Relaxed structures from a DFT study of the reaction La-O + NH3 → La-NH2 + H-O of one molecule with one La-O bond in amorphous LaAlO3

They can include metastable forms, forms that only their symmetry keeps from distorting, and reference structures, such as a clean host or a free molecule. Many lattices were held, and may come from another functional. Learned potentials proposed many of the starting structures, and made any amorphous part.

A cell of the film after the reaction (21 Al, 3 H, 21 La, 1 N and 63 O atoms), relaxed in r2SCAN+rVV10:
109
Lattice="11.3085 -0.0974 0.2055 -0.0969 11.4172 0.0077 0.2044 0.0072 11.6078" pbc="T T T"
H 5.787 0.412 0.2
O 11.048 3.206 0.461
Al 9.435 4.185 0.551
O 0.983 5.98 0.587
La 3.536 5.986 0.568
Al 1.243 10.361 0.612
O 8.175 5.678 0.716
O 0.859 0.652 0.774
O 2.432 3.771 0.805
O 5.335 3.834 0.94
O 8.271 2.951 1.173
O 6.24 10.385 1.171
O 3.645 1.306 1.304
Al 3.914 3.018 1.447
Al 0.63 4.426 1.366
O 0.151 9.227 1.55
O 5.295 6.958 1.768
La 10.098 7.176 1.771
O 8.843 11.319 1.954
O 10.228 4.842 2.1
O 8.089 8.31 2.142
Al 7.675 10.028 2.154
La 6.872 4.923 2.431
O 2.197 10.436 2.42
La 1.482 1.506 2.699
La 4.644 10.73 2.886
O 1.062 4.069 3.062
Al 0.711 9.789 3.105
La 8.118 1.625 3.176
O 3.805 3.394 3.19
O 3.177 6.048 3.204
Al 4.634 7.011 3.427
O 5.887 1.498 3.551
Al 2.587 4.547 3.807
O 7.051 10.204 3.846
O -0.006 11.206 3.794
O 4.016 8.584 3.946
O 3.242 1.07 4.22
O 8.15 3.91 4.188
O 9.805 6.806 4.179
O 0.858 8.375 4.193
O 6.023 6.319 4.282
Al 4.561 2.28 4.353
La 7.725 7.958 4.726
La 10.362 4.477 4.852
Al 2.489 8.499 4.878
O 0.346 2.173 5.074
O 9.098 1.007 5.243
Al 10.766 0.544 5.35
Al 10.814 7.6 5.402
O 2.285 4.096 5.462
Al 3.156 0.091 5.656
O 4.723 10.977 5.65
O 2.287 9.981 5.828
O 4.928 3.032 5.853
O 9.764 8.894 5.953
O 2.926 7.336 6.075
La 7.006 11.333 6.115
Al 1.56 2.666 6.248
La 7.057 4.218 6.313
O 11.257 6.268 6.453
O 8.033 6.381 6.714
O 2.585 1.296 6.827
O 6.755 8.82 6.807
O 9.357 3.977 7.007
O 10.93 11.326 6.967
La 4.41 8.819 7.115
O 7.13 1.972 7.259
La 2.084 5.637 7.316
H 4.806 11.276 7.344
Al 9.891 9.917 7.365
O 0.924 3.453 7.653
Al 7.073 7.365 7.794
O 5.411 6.693 7.915
O 8.49 10.822 7.899
La 9.483 1.867 8.064
La 4.716 2.321 8.059
N 5.241 11.304 8.277
La 9.776 5.81 8.601
O 10.764 9.132 8.633
La 1.294 11.098 8.569
O 6.249 4.103 8.718
O 2.999 9.503 8.763
O 3.587 4.539 8.923
H 4.505 10.94 8.887
Al 5.127 5.414 9.091
O 0.838 5.736 9.319
O 7.987 7.377 9.278
O 11.306 1.307 9.602
O 3.084 1.471 9.874
La 7.109 10.67 9.852
La 1.407 3.24 9.954
O 8.339 1.316 10.137
O 9.342 4.168 10.319
O 5.338 8.928 10.281
Al 3.601 9.055 10.341
Al 10.446 9.072 10.355
O 5.495 5.952 10.696
Al 1.049 6.835 10.657
O 0.466 10.212 10.68
La 7.152 3.23 10.762
O 2.626 7.65 10.777
O 10.756 7.458 10.939
O 5.59 0.861 11.005
O 8.966 9.768 10.964
Al 3.799 0.68 11.257
O 3.112 10.418 11.407
La 7.025 7.625 11.487
La 10.201 0.68 11.604
